Relaxed point defects in ZnSiN2 (Pna21)

Each is one defect in a periodic cell, named by the atoms that it adds and removes. Nearby atoms may have rearranged, and its site needn't be the most stable one. Unless it was free, the lattice is the bulk crystal's, which may come from another functional.

One interstitial Ag atom (AgN32Si16Zn16, charge +1), loosely relaxed in r2SCAN:
65
Lattice="-5.2347 -6.2537 5.0218 5.2347 -6.2537 5.0218 -5.2347 6.2537 5.0218" pbc="T T T"
N -2.043 2.171 2.057
Zn -0.433 -0.8 2.514
N -0.195 -3.731 4.224
N -2.887 0.608 4.241
N -3.173 -2.184 4.558
N -0.556 -0.959 4.581
Zn 0.452 -5.47 5.02
Zn -2.006 -3.822 5.029
Si -4.851 -2.31 5.047
Si 0.428 -2.329 5.008
Si -2.233 -0.783 5.016
Zn -4.762 0.776 5.033
Zn -2.23 2.361 5.012
Si -4.82 3.898 5.021
Zn 2.961 -3.791 5.111
Ag -4.166 -5.018 5.431
N 0.357 -2.559 6.735
N -2.338 -0.622 6.749
N -2.283 -6.851 6.793
N 2.915 -6.893 6.759
N -4.948 -2.534 6.781
N -4.916 3.757 6.751
N 0.597 -5.313 7.041
N -7.261 2.21 7.035
N -2.059 2.184 7.036
N -2.009 -4.073 7.1
N -4.665 0.949 7.065
Zn -0.434 -0.897 7.347
N -4.673 -5.322 7.417
Zn -3.036 -8.573 7.524
Si 2.253 -5.486 7.536
Zn -3.048 -2.363 7.529
Si -3.004 0.785 7.503
Si -5.59 2.358 7.518
Zn 2.198 -8.612 7.556
Zn -0.408 -7.001 7.566
Si -2.944 -5.474 7.644
Si -5.63 -3.902 7.629
Si -0.331 -3.929 7.551
Zn -5.665 -0.777 7.552
Zn -0.695 0.723 9.128
N -0.407 -9.845 9.189
N -7.86 0.641 9.191
N -0.213 -3.773 9.277
N -2.818 0.595 9.257
N -2.84 -5.61 9.362
N -5.588 -3.719 9.354
N -0.673 -1.126 9.488
N -3.158 -8.372 9.55
N -0.527 -7.167 9.6
N -3.217 -2.239 9.553
N -8.398 -2.122 9.58
N -5.739 -0.941 9.579
Zn -4.78 -5.463 10.018
Zn -2.113 -3.888 10.044
Si -2.191 -7.016 10.08
Si -4.861 -2.341 10.053
Si -2.299 -0.9 10.072
Si -7.405 -0.761 10.063
N -2.313 -6.874 11.795
N -4.909 -2.441 11.775
N -4.675 -5.272 12.146
Si -2.943 -5.449 12.548
Si -5.623 -3.799 12.468
Zn -3.024 -8.581 12.589

One interstitial Ag atom (AgN32Si16Zn16, charge +3), loosely relaxed in r2SCAN:
65
Lattice="-5.2347 -6.2537 5.0218 5.2347 -6.2537 5.0218 -5.2347 6.2537 5.0218" pbc="T T T"
N -2.066 2.128 1.987
Zn -0.413 -0.748 2.207
N -0.304 -3.756 4.2
N -2.911 0.599 4.166
N -3.241 -2.216 4.483
N -0.624 -1.03 4.926
Zn 0.403 -5.521 4.964
Zn 3.039 -3.942 4.993
Zn -2.132 -3.85 5.003
Si 0.46 -2.456 4.99
Si -4.918 -2.31 4.988
Si -2.39 -0.798 4.956
Zn -4.8 0.721 5.029
Zn -2.225 2.317 4.994
Si -4.876 3.77 4.982
Zn -4.547 -4.945 5.264
N -2.358 -6.866 6.731
N 2.931 -6.907 6.688
N 0.496 -2.78 6.718
N -5.017 -2.545 6.721
N -2.691 -0.607 6.673
N -4.922 3.759 6.718
N 0.563 -5.424 6.988
N -2.041 -4.095 7.036
N -4.728 0.985 7.038
N -2.066 2.149 7.017
N -7.258 2.267 6.983
N -4.675 -5.297 7.131
Ag -0.878 -1.339 7.063
Zn -3.034 -8.606 7.485
Zn 2.129 -8.593 7.467
Zn -0.472 -7.071 7.516
Si 2.23 -5.517 7.461
Si -0.353 -4.078 7.531
Zn -3.214 -2.434 7.544
Zn -5.68 -0.772 7.505
Si -3.081 0.836 7.531
Si -5.622 2.383 7.492
Si -2.984 -5.491 7.561
Si -5.683 -3.911 7.563
N -0.346 -9.966 9.233
N -0.28 -3.876 9.246
N -8.145 0.634 9.214
N -2.931 0.604 9.237
N -2.941 -5.64 9.276
N -5.591 -3.77 9.28
N -0.717 -1.208 9.412
N -3.169 -8.431 9.511
N -0.592 -7.186 9.539
N -3.269 -2.215 9.532
N -8.474 -2.146 9.509
N -5.842 -0.97 9.521
Si -2.251 -7.031 10.023
Zn -4.818 -5.479 10.049
Zn -2.2 -3.895 9.972
Si -4.922 -2.362 10.03
Si -7.477 -0.793 10.035
Si -2.328 -0.831 9.97
N -2.333 -6.851 11.755
N -4.989 -2.492 11.755
N -4.589 -5.203 12.06
Si -2.89 -5.368 12.436
Zn -2.945 -8.63 12.528
Si -5.638 -3.884 12.517
Zn -4.65 -6.473 13.565

One interstitial Ag atom (AgN32Si16Zn16, charge -1), loosely relaxed in r2SCAN:
65
Lattice="-5.2347 -6.2537 5.0218 5.2347 -6.2537 5.0218 -5.2347 6.2537 5.0218" pbc="T T T"
N -1.999 2.285 2.261
Zn -0.483 -0.761 2.495
N -0.332 -3.663 4.186
N -2.876 0.608 4.231
N -3.181 -2.186 4.499
N -0.551 -0.952 4.509
Zn 1.487 -4.572 4.76
Si -2.214 -0.801 4.942
Zn -4.787 0.816 4.917
Zn -4.873 -5.478 5.047
Zn -2.213 -3.903 5.003
Si 0.405 -2.324 5.032
Zn -2.18 2.33 4.999
Si -4.817 -2.331 5.061
Si -4.951 3.917 5.051
Ag -0.304 -5.774 5.467
N -2.318 -0.671 6.633
N 2.851 -6.816 6.712
N -2.395 -6.908 6.76
N -4.91 -2.52 6.796
N 0.247 -2.484 6.774
N -5.004 3.764 6.769
N -2.078 -4.074 7.043
N -4.732 0.973 6.953
N -4.683 -5.3 7.071
N -2.103 2.136 7.068
N -7.345 2.172 7.105
N 0.519 -5.269 7.365
Si -3.058 0.682 7.387
Zn 2.137 -8.573 7.499
Si -3.014 -5.474 7.537
Si 2.238 -5.396 7.515
Zn -5.662 -0.763 7.54
Zn -0.505 -0.773 7.543
Si -5.661 2.349 7.503
Zn -3.099 -8.641 7.557
Zn -0.496 -7.109 7.636
Si -5.568 -3.905 7.637
Si -0.433 -3.859 7.597
Zn -3.05 -2.318 7.583
N -3.128 0.133 8.941
N -0.277 -9.972 9.304
N -2.879 -5.576 9.266
N -0.403 -3.697 9.317
N -8.205 0.568 9.298
N -5.473 -3.876 9.361
N -6.016 -1.282 9.444
N -3.204 -8.222 9.53
N -0.559 -7.202 9.636
N -8.546 -2.244 9.583
N -0.627 -0.941 9.579
N -3.223 -2.31 9.655
Si -7.598 -0.894 10.034
Si -2.324 -0.855 10.005
Si -2.232 -6.948 10.067
Zn -4.773 -5.556 10.084
Zn -2.222 -3.934 10.111
Si -4.903 -2.441 10.084
Zn -1.971 -9.813 10.33
N -2.351 -6.842 11.799
N -5.007 -2.53 11.824
N -4.713 -5.314 12.124
Zn -3.111 -8.559 12.579
Si -3.043 -5.477 12.594
Si -5.676 -3.932 12.595

One interstitial Ag atom (AgN32Si16Zn16, atomic moments summing to 0.7 μB), loosely relaxed in r2SCAN:
65
Lattice="-5.2347 -6.2537 5.0218 5.2347 -6.2537 5.0218 -5.2347 6.2537 5.0218" pbc="T T T"
N -2.052 2.171 2.055
Zn -0.439 -0.8 2.5
N -2.888 0.614 4.246
N -0.196 -3.726 4.253
N -3.169 -2.19 4.548
N -0.555 -0.953 4.572
Zn 0.433 -5.477 5.041
Zn -2.027 -3.834 5.032
Si -4.843 -2.302 5.047
Si 0.428 -2.318 5.021
Si -2.236 -0.787 5.007
Zn -2.238 2.37 5.015
Zn 2.977 -3.806 5.102
Zn -4.751 0.781 5.062
Si -4.828 3.889 5.052
Ag -4.228 -5.045 5.362
N -2.373 -0.648 6.725
N 2.881 -6.9 6.799
N -2.284 -6.836 6.772
N -4.944 -2.529 6.781
N 0.344 -2.522 6.754
N -4.876 3.754 6.785
N -7.2 2.228 7.036
N -2.074 2.207 7.016
N 0.581 -5.298 7.059
N -2.011 -4.059 7.096
N -4.632 0.948 7.09
Zn -0.414 -0.802 7.327
N -4.668 -5.314 7.388
Zn -3.007 -8.565 7.529
Si 2.237 -5.479 7.548
Zn -3.049 -2.357 7.547
Si -2.952 0.773 7.529
Si -5.546 2.359 7.544
Zn 2.174 -8.642 7.555
Zn -0.41 -7.017 7.56
Si -2.943 -5.465 7.616
Si -5.634 -3.898 7.613
Si -0.336 -3.906 7.563
Zn -5.635 -0.771 7.564
Zn -0.791 0.656 9.071
N -0.401 -9.83 9.213
N -7.857 0.646 9.164
N -2.815 -5.614 9.327
N -0.207 -3.781 9.29
N -5.605 -3.72 9.332
N -2.895 0.568 9.303
N -3.152 -8.37 9.562
N -0.509 -7.153 9.597
N -3.243 -2.255 9.574
N -8.417 -2.111 9.57
N -0.713 -1.173 9.612
N -5.754 -0.955 9.586
Zn -4.755 -5.45 9.977
Zn -2.111 -3.891 10.049
Si -7.419 -0.755 10.046
Si -2.174 -7.012 10.068
Si -4.886 -2.361 10.074
Si -2.332 -0.919 10.118
N -2.267 -6.874 11.783
N -4.942 -2.472 11.794
N -4.534 -5.205 11.979
Si -2.894 -5.432 12.505
Si -5.617 -3.888 12.496
Zn -3.024 -8.562 12.582

One interstitial Ag atom (AgN32Si16Zn16, charge +2, atomic moments summing to 0.8 μB), loosely relaxed in r2SCAN:
65
Lattice="-5.2347 -6.2537 5.0218 5.2347 -6.2537 5.0218 -5.2347 6.2537 5.0218" pbc="T T T"
N -2.013 2.164 2.018
Zn -0.355 -0.791 2.498
N -0.273 -3.763 4.202
N -2.874 0.639 4.221
N -0.538 -0.962 4.543
N -3.163 -2.168 4.557
Zn -2.164 -3.996 4.862
Zn -4.786 -5.475 5.02
Zn 0.457 -5.478 5.001
Zn 3.081 -3.905 5.023
Si 0.394 -2.372 4.976
Si -4.855 -2.328 5.008
Si -2.212 -0.74 4.963
Zn -4.761 0.746 5.014
Zn -2.158 2.351 5.005
Si -4.832 3.871 4.988
N -2.351 -6.967 6.729
N 0.291 -2.597 6.731
N -5.03 -2.453 6.744
N -2.303 -0.475 6.705
N -4.934 3.722 6.717
N 3.022 -6.899 6.772
N -1.8 -4.479 6.901
N 0.706 -5.424 7.013
N -4.629 -5.273 7.034
Ag -2.049 -2.514 6.998
N -4.658 0.942 7.049
N -7.287 2.165 7.017
N -2.035 2.239 7.048
Zn -3.079 -8.628 7.526
Zn 2.214 -8.599 7.516
Zn -0.44 -7.047 7.524
Si -2.993 -5.573 7.514
Si 2.342 -5.511 7.516
Si -0.211 -4.103 7.533
Si -5.588 -3.902 7.539
Zn -5.926 -0.637 7.489
Si -2.966 0.89 7.531
Si -5.618 2.347 7.494
Zn -0.303 -0.697 7.568
Zn -3.856 -1.494 7.941
N -2.915 -5.653 9.238
N -0.261 -3.8 9.238
N -8.16 0.567 9.215
N -0.272 -9.998 9.282
N -5.498 -3.735 9.272
N -2.877 0.599 9.251
N -8.405 -2.213 9.521
N -0.532 -0.977 9.538
N -3.173 -8.458 9.552
N -0.568 -7.195 9.553
N -5.793 -0.959 9.554
N -3.189 -2.149 9.65
Si -2.25 -7.048 10.003
Zn -4.791 -5.474 10.015
Zn -2.173 -3.925 9.981
Si -7.485 -0.82 10.016
Si -4.875 -2.364 10.118
Si -2.174 -0.774 10.072
N -2.441 -6.875 11.727
N -4.924 -2.497 11.824
N -4.687 -5.259 12.045
Zn -3.02 -8.636 12.538
Si -3.036 -5.452 12.514
Si -5.613 -3.881 12.576
